Relaxed structures from a DFT study of the 180° domain wall on (10-10) in wurtzite Al0.796B0.204N

They can include metastable forms and reference structures, such as a clean host or a free molecule. Learned potentials proposed many of the starting structures, and made any amorphous part.

The alloy with the wall at one place (Al86B22N108), relaxed in r2SCAN+rVV10:
216
Lattice="9.617 0 0.0074 0 9.0074 0.0002 0.0174 1.5034 23.4104" pbc="T T T"
N 7.388 1.976 0.822
N 2.679 8.173 0.841
Al 4.573 2.193 0.895
Al 9.294 2.186 0.863
Al 4.536 5.091 0.907
B 9.292 5.137 0.942
Al 9.291 8.148 0.907
Al 4.597 8.17 0.871
N 2.599 2.312 0.968
N 2.643 5.001 0.985
N 7.38 8.31 1.025
N 7.664 5.095 1.083
N 0.355 3.803 1.636
N 0.19 6.501 1.643
N 0.281 0.662 1.712
N 5.234 0.661 1.737
B 6.858 0.677 1.705
B 2.059 3.702 1.694
Al 2.067 6.631 1.709
Al 2.111 0.672 1.757
Al 6.967 3.515 1.809
N 5.162 3.653 1.761
N 5.09 6.639 1.759
Al 6.958 6.666 1.838
N 7.363 0.771 3.325
N 2.587 3.66 3.259
N 2.676 0.497 3.539
Al 4.564 0.634 3.522
Al 9.285 0.664 3.462
Al 4.49 3.634 3.451
Al 9.342 3.645 3.462
Al 4.465 6.726 3.541
Al 9.364 6.662 3.493
N 2.584 6.836 3.531
N 7.459 3.433 3.625
N 7.493 6.668 3.622
N 0.291 2.144 4.326
Al 2.129 2.128 4.303
B 6.852 2.078 4.314
N 5.252 2.158 4.298
Al 2.087 5.184 4.303
N 5.031 5.158 4.324
B 2.15 8.182 4.315
Al 6.892 5.049 4.411
N 0.224 5.156 4.399
N 0.469 8.171 4.351
Al 6.89 8.269 4.384
N 5.051 8.186 4.562
N 7.278 1.886 5.886
N 2.801 8.172 5.877
Al 9.151 2.127 6.031
N 2.875 2.23 6.005
B 4.496 8.18 6.048
Al 4.799 2.136 6.093
N 2.654 5.175 6.071
Al 4.508 5.237 6.069
Al 9.362 8.22 6.109
N 7.486 8.342 6.13
N 7.365 5.059 6.247
Al 9.267 5.162 6.169
B 6.858 0.633 6.828
Al 2.274 0.691 6.841
N 5.017 6.871 6.828
N 0.403 0.718 6.906
N 0.238 3.61 6.906
Al 2.093 3.629 6.906
Al 2.09 6.732 6.904
Al 6.905 6.791 6.948
N 5.104 0.503 6.996
N 5.269 3.759 6.961
B 6.749 3.972 7.11
N 0.18 6.695 7.122
N 7.436 0.732 8.363
N 7.367 3.706 8.483
B 4.495 0.625 8.616
N 2.868 0.665 8.624
Al 9.295 0.678 8.586
Al 9.271 3.711 8.63
Al 4.487 6.801 8.606
N 2.646 3.682 8.687
Al 4.505 3.665 8.655
N 2.664 6.73 8.665
B 9.263 6.733 8.673
N 7.629 6.766 8.684
N 4.971 2.007 9.399
Al 6.839 2.131 9.414
N 0.145 5.343 9.443
N 0.181 8.069 9.43
N 5.027 8.369 9.44
Al 2.028 5.23 9.496
Al 6.944 5.246 9.487
N 5.081 5.251 9.476
Al 2.084 8.229 9.539
Al 6.912 8.312 9.469
Al 2.135 2.133 9.574
N 0.231 2.199 9.565
Al 4.482 5.204 11.237
N 7.47 5.183 11.242
N 7.405 2.032 11.312
Al 4.484 2.114 11.252
N 2.615 5.184 11.266
Al 9.317 5.206 11.302
Al 9.292 8.22 11.251
Al 4.497 8.275 11.254
N 7.417 8.392 11.329
N 2.606 2.033 11.434
Al 9.29 2.166 11.361
N 2.616 8.372 11.38
N 0.443 9.674 12.045
N 5.032 3.669 12.08
Al 6.936 3.676 12.149
N 0.229 6.727 12.137
N 5.039 6.724 12.101
Al 6.944 6.726 12.127
B 2.034 9.684 12.122
N 5.268 9.702 12.077
B 6.846 9.698 12.075
Al 2.066 3.688 12.235
Al 2.13 6.727 12.177
N 0.176 3.7 12.327
N 7.125 9.696 13.737
N 2.264 9.667 13.76
Al 5.095 3.746 13.941
Al 0.368 9.707 13.878
Al 5.211 9.704 13.905
B 0.357 3.761 13.983
N 6.981 3.897 14.036
N 2.219 6.519 14.043
N 7.065 6.497 13.992
Al 0.302 6.594 13.961
Al 5.117 6.616 13.953
N 2.036 3.906 14.114
N 9.503 2.369 14.637
Al 2.717 2.229 14.706
Al 7.627 2.266 14.671
N 9.244 5.029 14.71
B 7.605 5.177 14.737
N 4.581 2.208 14.762
B 2.703 5.237 14.836
N 4.318 5.165 14.805
Al 2.769 8.137 14.78
Al 7.577 8.122 14.764
N 4.644 8.181 14.773
N 9.438 8.175 14.802
N 7.04 2.144 16.438
N 2.223 5.324 16.431
N 7.077 5.335 16.392
Al 0.358 2.219 16.457
N 2.219 2.169 16.477
Al 5.177 2.202 16.535
Al 0.305 5.2 16.486
Al 5.136 5.211 16.516
N 2.231 8.031 16.607
N 7.061 7.996 16.594
Al 0.353 8.11 16.579
Al 5.159 8.103 16.555
Al 7.509 3.731 17.324
B 2.713 6.647 17.296
B 7.609 6.652 17.342
N 4.629 9.667 17.349
N 9.439 9.69 17.349
Al 2.792 3.711 17.365
N 9.384 3.694 17.38
N 4.328 6.643 17.377
Al 7.57 9.634 17.38
Al 2.777 9.669 17.391
N 9.249 6.648 17.51
N 4.677 3.716 17.561
N 2.047 6.589 18.836
N 6.991 6.616 18.839
B 0.308 6.625 19.003
Al 5.133 6.582 19.049
N 2.243 3.515 19.145
N 6.779 3.642 19.07
Al 0.382 3.705 19.097
B 5.161 3.674 19.133
Al 0.41 9.687 19.095
Al 5.105 9.707 19.118
N 6.983 9.658 19.15
N 2.296 9.85 19.195
N 9.528 7.979 19.836
B 2.825 2.244 19.895
N 9.358 2.188 19.923
N 4.495 2.341 19.853
Al 2.807 5.118 19.894
Al 7.47 5.146 19.93
N 9.394 5.341 19.857
Al 2.692 8.119 19.861
N 4.563 8.109 19.909
Al 7.625 8.073 19.863
Al 7.527 2.208 19.968
N 4.731 5.012 20.031
N 2.27 2.207 21.482
Al 0.362 2.186 21.634
Al 5.168 2.291 21.623
N 2.122 5.162 21.605
Al 5.2 8.062 21.632
B 5.256 5.058 21.732
Al 0.293 5.215 21.663
Al 0.355 8.094 21.701
N 2.218 8.107 21.663
N 7.062 8.084 21.671
N 7.027 2.334 21.769
N 6.904 4.976 21.805
N 9.199 3.687 22.424
N 4.713 6.443 22.424
Al 2.807 9.68 22.397
N 4.713 9.673 22.424
B 7.572 3.594 22.518
Al 2.771 3.717 22.474
N 4.638 3.834 22.452
Al 2.765 6.578 22.52
Al 7.49 9.715 22.539
N 9.405 9.663 22.477
Al 7.557 6.556 22.631
N 9.448 6.645 22.738

The alloy with the wall at one place (Al86B22N108), relaxed in r2SCAN+rVV10:
216
Lattice="9.617 0 0 0 9.0074 0 -0.0732 1.4335 23.458" pbc="T T T"
N 2.511 5.166 0.765
N 7.354 5.151 0.755
Al 9.304 2.073 0.949
Al 4.422 5.182 0.917
Al 9.25 5.184 0.874
Al 4.529 8.232 0.949
N 2.575 1.974 1.021
N 7.385 1.997 1.018
Al 4.524 2.094 0.964
B 9.267 8.251 0.971
N 2.643 8.387 1.05
N 7.584 8.393 1.109
N 0.117 6.855 1.621
N 0.381 0.515 1.689
B 2.017 0.654 1.736
Al 6.908 6.718 1.709
Al 1.996 6.751 1.673
N 5.301 0.639 1.825
B 6.914 0.722 1.829
N 0.186 3.648 1.785
Al 2.05 3.6 1.781
Al 6.852 3.615 1.764
N 4.98 3.661 1.794
N 5.047 6.696 1.775
N 2.545 0.815 3.427
N 7.401 0.819 3.415
N 2.606 6.63 3.43
Al 9.254 6.711 3.445
Al 4.474 0.692 3.538
Al 9.326 0.684 3.47
Al 4.462 6.683 3.549
N 7.387 6.665 3.497
N 2.567 3.49 3.623
N 7.389 3.498 3.587
Al 4.472 3.584 3.579
Al 9.27 3.586 3.565
B 2.022 2.129 4.333
B 6.898 2.132 4.286
N 0.195 5.172 4.304
N 0.269 8.181 4.326
Al 2.13 8.18 4.343
Al 6.817 8.247 4.346
N 5.299 2.118 4.401
Al 2.048 5.15 4.379
N 4.992 5.147 4.397
Al 6.857 5.119 4.388
N 0.371 2.13 4.492
N 4.907 8.2 4.606
N 2.653 2.086 5.825
N 7.59 2.093 5.859
B 9.287 2.115 5.994
Al 9.315 8.218 6.05
Al 4.515 2.048 6.094
Al 9.328 5.143 6.082
N 7.476 5.193 6.143
N 7.497 8.174 6.055
Al 4.414 5.211 6.151
N 2.538 5.294 6.208
N 2.739 7.983 6.181
B 4.394 8.087 6.205
Al 2.084 0.621 6.847
N 0.144 0.845 6.818
N 0.125 3.446 6.814
Al 2.047 3.575 6.823
N 0.433 6.703 6.833
Al 6.894 0.626 6.944
N 5.043 3.625 6.896
Al 6.983 3.584 6.859
B 2.049 6.667 6.913
Al 6.879 6.73 6.926
N 4.992 6.817 6.87
N 4.961 0.488 7.076
N 2.232 6.669 8.558
N 2.06 0.608 8.679
Al 0.209 0.675 8.703
Al 0.267 3.549 8.712
N 2.182 3.562 8.682
Al 5.137 3.552 8.717
N 7.036 3.591 8.746
Al 0.324 6.682 8.665
Al 5.097 6.743 8.715
N 7.009 6.808 8.8
B 5.189 9.541 8.752
N 6.889 9.468 8.87
N 4.613 1.917 9.461
Al 2.732 5.13 9.472
N 4.612 5.141 9.542
N 9.374 5.139 9.474
N 9.139 8.15 9.499
Al 2.748 8.185 9.524
N 4.597 8.316 9.505
Al 2.708 2.036 9.581
Al 7.531 5.203 9.576
B 7.526 8.084 9.561
Al 7.514 2.062 9.668
N 9.402 2.117 9.801
Al 0.264 5.089 11.249
N 2.119 5.161 11.237
N 7.071 7.987 11.207
Al 0.251 8.194 11.245
B 0.356 2.068 11.335
Al 5.027 2.082 11.307
Al 5.166 5.163 11.328
Al 5.142 8.156 11.28
N 2.055 1.97 11.406
N 6.869 2.121 11.394
N 7.067 5.287 11.431
N 2.149 8.256 11.359
N 9.385 0.796 12.052
N 9.466 3.452 12.103
N 9.199 6.636 12.108
B 7.597 6.663 12.061
Al 7.548 9.588 12.111
Al 2.643 3.633 12.188
N 4.515 3.648 12.163
Al 7.556 3.625 12.246
Al 2.697 6.643 12.191
N 4.541 6.656 12.176
B 2.666 9.61 12.16
N 4.322 9.609 12.172
N 7.042 6.813 13.741
N 2.173 9.602 13.707
Al 0.304 9.67 13.821
Al 0.339 3.634 13.932
Al 0.241 6.574 13.875
Al 5.111 6.652 13.943
N 6.983 9.421 13.908
Al 5.053 9.569 13.908
N 6.907 3.632 13.999
Al 5.025 3.681 13.986
N 2.228 3.805 14.021
N 2.142 6.457 13.975
B 7.63 8.112 14.32
N 9.123 8.14 14.609
Al 7.489 2.024 14.843
Al 2.695 2.125 14.754
N 4.557 2.096 14.779
N 9.357 2.118 14.799
N 9.257 5.106 14.792
B 2.702 5.154 14.834
Al 7.426 5.243 14.817
Al 2.663 8.082 14.76
N 4.514 8.105 14.856
N 4.436 5.196 14.984
N 2.112 5.157 16.307
N 2.083 2.106 16.509
Al 5.112 2.116 16.54
Al 0.233 5.136 16.542
N 1.911 8.111 16.451
Al 9.562 8.106 16.462
N 6.986 1.946 16.638
Al 0.208 2.122 16.6
B 5.094 5.208 16.607
N 6.737 5.329 16.578
Al 5.221 8.068 16.579
N 7.054 8.126 16.772
Al 2.664 3.683 17.308
N 4.576 3.802 17.264
Al 2.7 6.622 17.306
N 4.466 9.592 17.349
Al 7.448 3.672 17.416
N 9.02 6.583 17.395
B 7.402 6.714 17.433
Al 2.62 9.571 17.363
N 9.112 9.618 17.408
N 4.588 6.49 17.471
B 7.523 9.526 17.451
N 9.356 3.651 17.578
N 2.037 6.625 19.032
B 5.132 6.567 19.027
N 6.785 6.6 18.961
N 6.986 9.623 18.985
N 6.872 3.648 19.149
B 0.285 3.656 19.119
N 1.942 3.676 19.084
Al 5.055 3.71 19.064
Al 0.193 6.599 19.086
Al 0.207 9.63 19.119
N 2.073 9.569 19.137
Al 5.101 9.588 19.057
Al 2.589 2.138 19.938
N 4.467 2.142 19.908
Al 7.529 2.14 19.916
N 9.402 2.283 19.905
N 9.366 4.966 19.904
N 4.553 5.299 19.883
N 4.618 7.939 19.854
Al 2.648 5.183 19.981
Al 7.472 5.154 19.974
Al 2.703 8.043 20
Al 7.403 8.077 19.972
N 9.274 8.117 20.046
Al 0.238 2.131 21.748
N 2.087 2.12 21.717
Al 5.059 2.108 21.677
N 6.928 2.074 21.688
Al 0.259 5.125 21.71
Al 5.06 5.195 21.707
Al 5.075 8.037 21.716
N 2.139 5.284 21.83
N 6.936 5.298 21.816
Al 0.249 8.088 21.82
N 2.138 7.944 21.85
N 6.946 7.958 21.865
N 4.287 6.616 22.547
N 9.105 6.583 22.503
N 4.514 9.59 22.547
Al 2.622 3.636 22.614
N 4.531 3.635 22.563
Al 7.407 3.632 22.602
N 9.302 3.638 22.591
B 2.703 6.606 22.576
B 7.519 6.6 22.557
Al 2.608 9.611 22.624
Al 7.483 9.606 22.679
N 9.373 9.628 22.782

The alloy with the wall at one place (Al86B22N108), relaxed in r2SCAN+rVV10:
216
Lattice="9.617 0 0 0 9.0074 0 -0.0732 1.4335 23.458" pbc="T T T"
N 7.377 5.147 0.773
N 2.524 5.163 0.774
Al 4.433 5.18 0.926
Al 9.27 5.18 0.896
N 2.592 1.971 1.03
N 7.407 1.993 1.033
Al 4.54 2.089 0.967
Al 9.325 2.068 0.97
Al 4.543 8.23 0.957
B 9.287 8.25 0.991
N 2.658 8.385 1.063
N 7.603 8.391 1.127
N 0.131 6.853 1.639
N 0.395 0.511 1.713
Al 2.008 6.748 1.679
Al 6.92 6.715 1.711
N 5.316 0.636 1.825
B 2.031 0.652 1.756
B 6.931 0.72 1.838
N 0.2 3.643 1.807
Al 2.061 3.596 1.787
Al 6.868 3.609 1.771
N 4.996 3.656 1.789
N 5.059 6.693 1.775
N 2.544 0.808 3.429
N 7.406 0.814 3.417
N 2.603 6.621 3.436
Al 4.471 0.686 3.522
Al 9.327 0.675 3.489
Al 4.458 6.677 3.537
N 7.39 6.658 3.494
Al 9.255 6.708 3.456
N 2.566 3.483 3.628
N 7.395 3.487 3.591
Al 4.47 3.576 3.562
Al 9.272 3.577 3.583
B 6.908 2.119 4.286
N 0.187 5.169 4.317
Al 2.12 8.176 4.344
Al 6.821 8.239 4.334
B 2.016 2.123 4.352
N 5.299 2.112 4.381
Al 2.037 5.14 4.383
N 4.993 5.136 4.371
Al 6.861 5.113 4.375
N 0.263 8.172 4.35
N 0.366 2.117 4.52
N 4.9 8.196 4.581
N 2.627 2.083 5.829
N 7.576 2.073 5.866
Al 4.484 2.053 6.042
B 9.302 2.107 6.023
N 7.489 8.166 6.039
Al 9.32 5.144 6.09
Al 4.389 5.191 6.101
N 7.453 5.184 6.13
B 4.361 8.088 6.144
Al 9.329 8.206 6.079
N 2.507 5.272 6.207
N 2.709 7.975 6.159
N 0.122 3.439 6.834
Al 6.908 3.576 6.838
N 4.959 6.812 6.811
Al 2.124 0.61 6.9
Al 6.827 0.602 6.925
N 0.203 0.824 6.903
Al 2 3.557 6.862
N 5.014 3.611 6.887
N 0.421 6.684 6.933
Al 6.808 6.725 6.9
N 4.893 0.485 7.024
B 2.046 6.651 6.95
N 2.563 6.643 8.501
B 4.446 0.576 8.617
Al 4.417 3.546 8.624
N 7.373 3.576 8.638
Al 4.433 6.718 8.572
Al 9.247 6.691 8.636
N 2.813 0.607 8.654
Al 9.216 0.644 8.699
N 2.538 3.529 8.66
Al 9.235 3.537 8.668
N 7.323 6.815 8.687
N 7.356 9.456 8.751
N 4.932 1.923 9.412
Al 2.001 5.126 9.438
N 4.966 5.138 9.436
B 6.758 8.144 9.429
N 5.085 8.282 9.393
Al 6.801 2.049 9.539
N 0.125 5.121 9.477
Al 6.827 5.166 9.461
N 0.271 8.159 9.519
Al 2.105 8.152 9.525
Al 2.02 2.015 9.621
N 0.126 2.094 9.749
N 7.236 7.942 11.03
N 7.497 2.256 11.239
N 2.584 5.138 11.215
Al 4.442 5.127 11.224
Al 9.143 8.113 11.201
Al 4.602 8.225 11.216
Al 4.479 2.049 11.258
B 9.089 2.129 11.276
Al 9.2 5.118 11.266
N 7.312 5.331 11.303
N 2.591 1.897 11.43
N 2.666 8.291 11.393
B 6.67 6.66 11.609
N 9.232 0.751 12.024
N 0.082 3.463 12.049
N 5.207 6.649 11.981
Al 2.023 3.581 12.131
N 4.968 3.609 12.067
N 0.183 6.647 12.097
Al 7.142 9.608 12.12
N 5.189 9.655 12.137
Al 6.851 3.703 12.18
Al 2.048 6.647 12.158
B 2.401 9.598 12.154
N 2.12 9.596 13.631
Al 0.189 9.66 13.761
Al 5.152 6.657 13.916
Al 0.228 3.642 13.952
Al 4.965 3.682 13.966
N 2.146 3.797 13.973
N 2.114 6.468 13.996
Al 0.194 6.571 13.951
N 7.051 9.441 14.046
Al 5.17 9.582 13.967
N 6.879 3.652 14.052
N 6.998 6.846 14.115
B 7.642 8.106 14.441
Al 2.651 2.149 14.714
B 2.738 5.183 14.727
N 4.289 5.209 14.667
Al 2.656 8.075 14.734
N 9.158 8.143 14.667
N 4.513 2.098 14.776
N 9.371 2.11 14.816
N 4.495 8.119 14.822
Al 7.515 2.051 14.88
N 9.222 5.098 14.859
Al 7.389 5.246 14.926
N 2.147 5.166 16.302
N 2.121 2.119 16.506
Al 5.135 2.139 16.535
Al 0.002 8.122 16.492
N 1.963 8.123 16.458
Al 0.245 2.125 16.611
Al 0.275 5.145 16.573
Al 5.269 8.068 16.555
N 7.006 1.971 16.681
N 6.767 5.301 16.735
N 7.082 8.147 16.877
B 5.271 5.213 16.961
Al 2.695 3.709 17.302
N 4.631 3.844 17.313
Al 2.745 6.616 17.298
N 4.512 9.598 17.349
N 9.061 6.602 17.437
Al 2.667 9.583 17.359
N 9.148 9.631 17.439
Al 7.508 3.641 17.49
N 4.652 6.495 17.53
B 7.46 6.764 17.52
B 7.557 9.522 17.506
N 9.403 3.652 17.612
N 2.085 6.631 19.038
N 6.834 6.621 19.039
N 7.029 9.639 19.041
B 0.332 3.66 19.142
N 1.989 3.682 19.097
Al 5.096 3.698 19.131
Al 0.242 6.608 19.115
B 5.18 6.604 19.108
Al 0.252 9.64 19.14
N 2.117 9.575 19.14
Al 5.149 9.588 19.061
N 6.911 3.649 19.215
Al 2.623 2.14 19.948
N 4.5 2.13 19.93
N 9.446 2.288 19.935
N 9.411 4.973 19.931
N 4.594 5.307 19.921
N 4.655 7.949 19.883
Al 7.575 2.143 19.966
Al 2.686 5.191 19.994
Al 7.519 5.162 20.018
Al 2.737 8.052 20.008
Al 7.455 8.097 20.022
N 9.323 8.128 20.076
N 2.12 2.12 21.729
Al 5.089 2.103 21.698
N 6.957 2.073 21.726
Al 0.294 5.128 21.735
Al 5.093 5.197 21.739
Al 5.107 8.043 21.741
Al 0.274 2.132 21.773
N 2.17 5.287 21.843
Al 0.284 8.09 21.847
N 6.968 5.299 21.852
N 2.169 7.945 21.863
N 6.977 7.963 21.901
N 9.136 6.585 22.527
Al 2.646 3.637 22.623
N 4.554 3.633 22.573
Al 7.438 3.633 22.625
N 9.335 3.64 22.615
B 2.729 6.608 22.584
N 4.313 6.62 22.562
B 7.548 6.599 22.587
Al 2.632 9.612 22.636
N 4.535 9.591 22.562
Al 7.516 9.608 22.706
N 9.405 9.631 22.808

The alloy with the wall at one place (Al86B22N108), relaxed in r2SCAN+rVV10:
216
Lattice="9.617 0 0 0 9.0074 0 -0.0732 1.4335 23.458" pbc="T T T"
N 7.381 5.142 0.772
N 2.534 5.158 0.772
Al 4.444 5.174 0.923
Al 9.274 5.175 0.896
N 2.6 1.967 1.029
N 7.411 1.988 1.034
Al 4.55 2.086 0.966
Al 9.331 2.064 0.971
Al 4.553 8.225 0.954
B 9.292 8.244 0.991
N 2.666 8.381 1.058
N 7.608 8.386 1.124
N 0.136 6.848 1.643
N 0.401 0.506 1.715
Al 2.015 6.744 1.679
Al 6.926 6.71 1.718
B 2.038 0.648 1.753
N 5.321 0.632 1.832
B 6.935 0.716 1.842
N 0.204 3.638 1.811
Al 2.068 3.592 1.789
Al 6.874 3.606 1.778
N 5.001 3.652 1.796
N 5.064 6.689 1.78
N 2.547 0.807 3.436
N 7.408 0.811 3.43
N 2.605 6.622 3.44
Al 4.476 0.685 3.534
Al 9.331 0.675 3.494
Al 4.462 6.676 3.545
N 7.391 6.656 3.506
Al 9.257 6.707 3.462
N 2.568 3.483 3.633
N 7.396 3.487 3.605
Al 4.473 3.576 3.571
Al 9.274 3.575 3.589
B 6.905 2.122 4.301
N 0.185 5.168 4.326
B 2.018 2.124 4.36
N 5.3 2.112 4.398
Al 2.038 5.141 4.388
N 4.994 5.136 4.388
Al 6.863 5.112 4.399
N 0.262 8.172 4.359
Al 2.122 8.176 4.352
Al 6.824 8.237 4.356
N 0.366 2.118 4.53
N 4.901 8.195 4.6
N 2.628 2.089 5.839
N 7.573 2.077 5.896
B 9.296 2.109 6.036
Al 4.486 2.057 6.064
Al 9.317 5.147 6.1
Al 4.388 5.194 6.119
N 7.485 8.165 6.068
Al 9.327 8.208 6.089
N 7.449 5.188 6.163
N 2.505 5.276 6.211
N 2.707 7.979 6.171
B 4.355 8.085 6.164
N 4.954 6.814 6.84
Al 2.128 0.617 6.914
N 0.202 0.829 6.91
N 0.113 3.442 6.851
Al 1.997 3.565 6.869
N 5.017 3.617 6.915
Al 6.909 3.582 6.886
N 0.413 6.686 6.943
Al 6.802 6.728 6.944
Al 6.818 0.601 6.955
B 2.042 6.651 6.963
N 4.891 0.491 7.059
N 2.551 6.648 8.505
Al 4.422 6.727 8.602
Al 9.228 6.696 8.645
N 2.81 0.619 8.674
B 4.437 0.578 8.66
Al 9.2 0.652 8.694
N 2.542 3.548 8.657
Al 4.422 3.557 8.652
N 7.358 3.593 8.71
Al 9.222 3.552 8.681
N 7.307 6.823 8.746
N 7.342 9.455 8.785
N 4.936 1.943 9.47
N 0.118 5.131 9.483
Al 1.999 5.134 9.455
N 4.948 5.149 9.484
B 6.753 8.137 9.508
N 0.24 8.172 9.506
Al 2.074 8.154 9.529
N 5.068 8.278 9.456
Al 2.02 2.046 9.62
Al 6.821 2.041 9.593
Al 6.806 5.203 9.556
N 0.126 2.102 9.744
N 7.251 7.984 11.135
N 2.562 5.14 11.236
Al 9.194 8.164 11.215
Al 4.375 2.077 11.288
N 7.586 2.112 11.332
B 9.245 2.119 11.284
Al 4.436 5.138 11.265
Al 9.168 5.124 11.253
Al 4.46 8.183 11.254
N 2.52 1.972 11.425
N 7.279 5.303 11.389
N 2.545 8.28 11.374
N 0.243 0.766 12.045
N 0.078 3.48 12.036
B 6.711 6.66 12.027
N 0.158 6.645 12.097
N 5.109 6.643 12.136
Al 6.852 9.57 12.074
B 1.968 9.667 12.121
Al 1.961 3.615 12.167
N 4.951 3.617 12.186
Al 6.832 3.649 12.207
Al 1.999 6.651 12.175
N 5.039 9.649 12.155
N 7.234 6.802 13.689
N 2.496 9.612 13.692
Al 9.134 6.652 13.817
Al 9.22 9.61 13.827
Al 9.218 3.611 13.864
N 7.331 9.413 13.881
Al 4.4 9.639 13.875
Al 4.369 3.697 14.032
N 7.368 3.658 13.985
N 2.464 3.808 13.984
N 2.552 6.465 13.967
Al 4.444 6.581 13.96
B 6.675 8.114 14.244
Al 1.973 2.135 14.706
N 0.234 5.149 14.66
B 1.921 5.149 14.727
N 0.113 8.11 14.679
Al 1.949 8.082 14.7
N 5.221 8.129 14.675
Al 6.886 2.02 14.797
N 0.072 2.102 14.768
N 4.964 2.123 14.763
Al 6.811 5.249 14.808
N 4.978 5.168 15.014
N 2.11 5.156 16.305
N 2.126 2.103 16.543
Al -0.008 8.093 16.523
N 2.037 8.099 16.522
Al 0.202 2.112 16.634
Al 5.124 2.128 16.598
Al 0.246 5.133 16.553
Al 5.367 8.065 16.576
N 7.038 1.945 16.662
B 5.23 5.205 16.653
N 6.896 5.329 16.685
N 7.179 8.112 16.835
Al 2.701 3.694 17.285
N 4.623 3.817 17.284
Al 2.786 6.6 17.283
N 4.54 9.559 17.331
Al 7.515 3.648 17.444
N 4.685 6.488 17.447
N 9.097 6.566 17.439
Al 2.696 9.567 17.364
B 7.502 6.689 17.488
B 7.597 9.504 17.492
N 9.171 9.615 17.451
N 9.396 3.644 17.592
N 2.118 6.609 19.03
B 5.206 6.57 19.049
N 6.85 6.595 19.007
N 7.042 9.615 19.016
B 0.346 3.652 19.138
N 1.996 3.673 19.086
Al 5.11 3.707 19.083
Al 0.279 6.584 19.111
Al 0.283 9.625 19.147
N 2.146 9.564 19.148
Al 5.16 9.573 19.06
N 6.924 3.637 19.176
Al 2.641 2.136 19.941
N 4.52 2.131 19.908
Al 7.583 2.131 19.939
N 9.458 2.277 19.925
N 9.424 4.956 19.926
N 4.61 5.299 19.893
N 4.677 7.931 19.861
Al 7.53 5.143 19.998
Al 2.705 5.174 19.988
Al 2.762 8.032 20
Al 7.469 8.071 19.999
N 9.34 8.106 20.065
N 2.132 2.114 21.723
Al 5.101 2.098 21.683
N 6.971 2.066 21.707
Al 0.305 5.117 21.732
Al 5.105 5.189 21.72
Al 5.122 8.03 21.726
Al 0.283 2.125 21.768
N 2.183 5.277 21.838
N 6.981 5.288 21.838
Al 0.296 8.078 21.841
N 2.183 7.934 21.856
N 6.992 7.951 21.885
N 9.147 6.574 22.526
Al 2.658 3.629 22.621
N 4.567 3.626 22.568
Al 7.446 3.623 22.619
N 9.343 3.63 22.614
B 2.741 6.599 22.579
N 4.327 6.609 22.555
B 7.559 6.59 22.576
Al 2.645 9.604 22.628
N 4.551 9.583 22.553
Al 7.524 9.599 22.697
N 9.414 9.621 22.803
